Relaxed crystal structures

Na4Co3O8 (P4132), relaxed in r2SCAN+U:
{"group": "P4_132", "cell": {"a": 8.619}, "sites": [["Co", "12d", 0.125, 0.8984, 0.1484], ["Na", "4b", 0.875, 0.875, 0.875], ["Na", "12d", 0.125, 0.1537, 0.4037], ["O", "8c", 0.1258, 0.1258, 0.1258], ["O", "24e", 0.138, 0.912, 0.9327]]}

Li2CoO3 (Fdd2), relaxed in r2SCAN+U:
{"group": "Fdd2", "cell": {"a": 16.837, "b": 5.683, "c": 7.962}, "sites": [["Co", "16b", 0.6673, 0.2449, 0.241], ["Li", "16b", 0.1687, 0.2503, 0.2413], ["Li", "16b", 0.0008, 0.2545, 0.2433], ["O", "16b", 0.7484, 0.0281, 0.2434], ["O", "16b", 0.6615, 0.256, 0.4764], ["O", "16b", 0.6597, 0.2369, 0.0095]]}

Li21Co11O32 (C2), relaxed in r2SCAN+U:
{"group": "C2", "cell": {"a": 11.328, "b": 11.268, "c": 8.007, "beta": 90.04}, "sites": [["Co", "4c", 0.7475, 0.5, 0.0016], ["Co", "2b", 0, 0.7478, 0.5], ["Co", "4c", 0.2535, 0.25, 0.503], ["Co", "4c", 0.8749, 0.1233, 0.2462], ["Co", "4c", 0.8736, 0.3746, 0.2518], ["Co", "4c", 0.875, 0.6256, 0.252], ["Li", "2a", 0, 0.0007, 0], ["Li", "2a", 0, 0.2525, 0], ["Li", "2a", 0, 0.5029, 0], ["Li", "2a", 0, 0.7606, 0], ["Li", "4c", 0.2561, 0.2557, 0.0028], ["Li", "2b", 0, 0.0023, 0.5], ["Li", "2b", 0, 0.2488, 0.5], ["Li", "2b", 0, 0.4951, 0.5], ["Li", "4c", 0.7439, 0.4966, 0.5104], ["Li", "4c", 0.3771, 0.3798, 0.2435], ["Li", "4c", 0.1182, 0.126, 0.2551], ["Li", "4c", 0.1262, 0.3771, 0.2482], ["Li", "4c", 0.1211, 0.6214, 0.2388], ["Li", "4c", 0.6108, 0.3817, 0.2446], ["O", "4c", 0.8643, 0.122, 0.0167], ["O", "4c", 0.8654, 0.3838, 0.0166], ["O", "4c", 0.8665, 0.6205, 0.0182], ["O", "4c", 0.3666, 0.3873, -0.0044], ["O", "4c", 0.8642, 0.1324, 0.4819], ["O", "4c", 0.8636, 0.3703, 0.4822], ["O", "4c", 0.8754, 0.6336, 0.4918], ["O", "4c", 0.3736, 0.358, 0.5076], ["O", "4c", 0.9896, 0.0158, 0.2579], ["O", "4c", 0.9836, 0.2564, 0.2438], ["O", "4c", 0.9842, 0.4998, 0.2563], ["O", "4c", 0.9901, 0.7382, 0.2611], ["O", "4c", 0.7588, 0.2497, 0.2611], ["O", "4c", 0.2534, 0.2374, 0.2733], ["O", "4c", 0.7606, 0.5004, 0.2427], ["O", "4c", 0.2537, 0.5062, 0.2338]]}

Li20Co11O32 (C2), relaxed in r2SCAN+U:
{"group": "C2", "cell": {"a": 11.344, "b": 11.273, "c": 7.99, "beta": 90.27}, "sites": [["Co", "4c", 0.7454, 0.5, 0.0034], ["Co", "2b", 0, 0.7477, 0.5], ["Co", "4c", 0.2519, 0.2497, 0.5025], ["Co", "4c", 0.8754, 0.1252, 0.2454], ["Co", "4c", 0.8724, 0.3775, 0.2481], ["Co", "4c", 0.8725, 0.6226, 0.2505], ["Li", "2a", 0, 0.0029, 0], ["Li", "2a", 0, 0.2605, 0], ["Li", "2a", 0, 0.7604, 0], ["Li", "4c", 0.2555, 0.2569, 0.0051], ["Li", "2b", 0, 0.0057, 0.5], ["Li", "2b", 0, 0.2509, 0.5], ["Li", "2b", 0, 0.4882, 0.5], ["Li", "4c", 0.7451, 0.4962, 0.5127], ["Li", "4c", 0.3767, 0.3808, 0.2441], ["Li", "4c", 0.1161, 0.1296, 0.2536], ["Li", "4c", 0.1227, 0.377, 0.2436], ["Li", "4c", 0.1162, 0.6157, 0.226], ["Li", "4c", 0.6108, 0.3836, 0.2435], ["O", "4c", 0.8642, 0.1231, 0.0161], ["O", "4c", 0.8609, 0.3836, 0.0211], ["O", "4c", 0.8629, 0.622, 0.0271], ["O", "4c", 0.3682, 0.3869, -0.0026], ["O", "4c", 0.8628, 0.1326, 0.4814], ["O", "4c", 0.8631, 0.3696, 0.4858], ["O", "4c", 0.8756, 0.6339, 0.4905], ["O", "4c", 0.377, 0.3565, 0.5091], ["O", "4c", 0.9888, 0.0166, 0.2585], ["O", "4c", 0.9859, 0.2552, 0.2432], ["O", "4c", 0.9779, 0.4988, 0.263], ["O", "4c", 0.9943, 0.7374, 0.2663], ["O", "4c", 0.7601, 0.2523, 0.2605], ["O", "4c", 0.2546, 0.2407, 0.2742], ["O", "4c", 0.7556, 0.5013, 0.2436], ["O", "4c", 0.2526, 0.5076, 0.2328]]}

Li11Co6O18 (Fdd2), relaxed in r2SCAN+U:
{"group": "Fdd2", "cell": {"a": 5.655, "b": 24.077, "c": 16.705}, "sites": [["Co", "8a", 0, 0, 0.4146], ["Co", "8a", 0, 0, 0.5856], ["Co", "16b", -0.0029, 0.3326, 0.4152], ["Co", "16b", -0.0002, 0.3331, 0.5845], ["Li", "8a", 0, 0, 0.0757], ["Li", "8a", 0, 0, 0.9163], ["Li", "8a", 0, 0, 0.2487], ["Li", "16b", 0.0046, 0.3297, 0.078], ["Li", "16b", 0.0019, 0.3315, 0.9206], ["Li", "16b", 0, 0.3315, 0.2479], ["Li", "16b", 0.0015, 0.3336, 0.7512], ["O", "16b", 0.2219, 0.0005, 0.5004], ["O", "16b", 0.2219, 0.3329, 0.4997], ["O", "16b", 0.2164, 0.6641, 0.4987], ["O", "16b", -0.0117, 0.0789, 0.5904], ["O", "16b", -0.0142, 0.4126, 0.5907], ["O", "16b", -0.0167, 0.7456, 0.5913], ["O", "16b", 0.0135, 0.0792, 0.4089], ["O", "16b", 0.0128, 0.4122, 0.4088], ["O", "16b", 0.009, 0.7449, 0.4072]]}

Li11Co6O18 (P1), relaxed in r2SCAN+U:
{"group": "P1", "cell": {"a": 4.948, "b": 8.39, "c": 8.393, "alpha": 60.22, "beta": 89.72, "gamma": 73.09}, "sites": [["Li", "1a", 0, 0, 0], ["Li", "1a", 0.0001, 0.3313, 0.6789], ["Li", "1a", 0.0022, 0.6685, 0.3299], ["Li", "1a", 0.0041, 0.6738, 0.0071], ["Li", "1a", 0.0056, 0.3329, 0.341], ["Li", "1a", 0.0129, 0.99, 0.3531], ["Li", "1a", 0.0143, 0.3326, 0.9915], ["Li", "1a", 0.014, 0.991, 0.671], ["Li", "1a", 0.0233, 0.6592, 0.6743], ["Li", "1a", 0.5052, 0.9963, 0.5081], ["Li", "1a", 0.5091, 0.6674, 0.1714], ["Co", "1a", 0.5047, 0.6603, 0.5084], ["Co", "1a", 0.5062, 0.9979, 0.1745], ["Co", "1a", 0.5081, 0.0047, 0.8387], ["Co", "1a", 0.5084, 0.3278, 0.5065], ["Co", "1a", 0.5077, 0.6638, 0.8368], ["Co", "1a", 0.5113, 0.3351, 0.1642], ["O", "1a", 0.2748, 0.8138, 0.5981], ["O", "1a", 0.2778, 0.1354, 0.9369], ["O", "1a", 0.2833, 0.1693, 0.2365], ["O", "1a", 0.2828, 0.1737, 0.5971], ["O", "1a", 0.2834, 0.5085, 0.9344], ["O", "1a", 0.2842, 0.5073, 0.5652], ["O", "1a", 0.2839, 0.8327, 0.2682], ["O", "1a", 0.2865, 0.4734, 0.2603], ["O", "1a", 0.2887, 0.8336, 0.9087], ["O", "1a", 0.725, 0.8314, 0.4073], ["O", "1a", 0.7272, 0.8304, 0.7686], ["O", "1a", 0.7286, 0.165, 0.1087], ["O", "1a", 0.7314, 0.1872, 0.411], ["O", "1a", 0.7331, 0.1547, 0.7448], ["O", "1a", 0.7343, 0.4912, 0.4354], ["O", "1a", 0.7352, 0.4908, 0.0773], ["O", "1a", 0.7347, 0.5304, 0.7381], ["O", "1a", 0.7364, 0.8526, 0.0811]]}
